Relaxed structures: AgCr4NiSe8

In AgCr4NiSe8, every Se atom was replaced by S or Te. Each began in the structure of AgCr4NiSe8, and the atoms and the lattice relaxed within its symmetry.

AgCr4NiSe8 (F-43m), spin-polarized, relaxed in PBEsol (doubtful):
{"group": "F-43m", "cell": {"a": 10.294}, "sites": [["Ag", "4c", 0.25, 0.25, 0.25], ["Cr", "16e", 0.1279, 0.1279, 0.6279], ["Ni", "4a", 0, 0, 0], ["Se", "16e", 0.1111, 0.1111, 0.3889], ["Se", "16e", 0.1293, 0.1293, 0.8707]]}

AgCr4NiSe8 (F-43m), spin-polarized, relaxed in r2SCAN (doubtful):
{"group": "F-43m", "cell": {"a": 10.53}, "sites": [["Ag", "4c", 0.25, 0.25, 0.25], ["Cr", "16e", 0.1245, 0.1245, 0.6245], ["Ni", "4a", 0, 0, 0], ["Se", "16e", 0.1119, 0.1119, 0.3881], ["Se", "16e", 0.1312, 0.1312, 0.8688]]}

AgCr4NiS8 (F-43m), spin-polarized, relaxed in r2SCAN (doubtful):
{"group": "F-43m", "cell": {"a": 9.988}, "sites": [["Ag", "4c", 0.25, 0.25, 0.25], ["Cr", "16e", 0.1242, 0.1242, 0.6242], ["Ni", "4a", 0, 0, 0], ["S", "16e", 0.111, 0.111, 0.389], ["S", "16e", 0.1315, 0.1315, 0.8685]]}

AgCr4NiTe8 (F-43m), spin-polarized, relaxed in r2SCAN (doubtful):
{"group": "F-43m", "cell": {"a": 11.309}, "sites": [["Ag", "4c", 0.25, 0.25, 0.25], ["Cr", "16e", 0.1259, 0.1259, 0.6259], ["Ni", "4a", 0, 0, 0], ["Te", "16e", 0.1128, 0.1128, 0.3872], ["Te", "16e", 0.1294, 0.1294, 0.8706]]}

AgCr4NiS8 (F-43m), held on the lattice of AgCr4NiSe8, spin-polarized, relaxed in PBEsol (doubtful):
{"group": "F-43m", "cell": {"a": 10.294}, "sites": [["Ag", "4c", 0.25, 0.25, 0.25], ["Cr", "16e", 0.1242, 0.1242, 0.6242], ["Ni", "4a", 0, 0, 0], ["S", "16e", 0.1087, 0.1087, 0.3913], ["S", "16e", 0.1338, 0.1338, 0.8662]]}

AgCr4NiS8 (F-43m), held on the lattice of AgCr4NiSe8, spin-polarized, relaxed in r2SCAN (doubtful):
{"group": "F-43m", "cell": {"a": 10.519}, "sites": [["Ag", "4c", 0.25, 0.25, 0.25], ["Cr", "16e", 0.1224, 0.1224, 0.6224], ["Ni", "4a", 0, 0, 0], ["S", "16e", 0.1088, 0.1088, 0.3912], ["S", "16e", 0.1338, 0.1338, 0.8662]]}
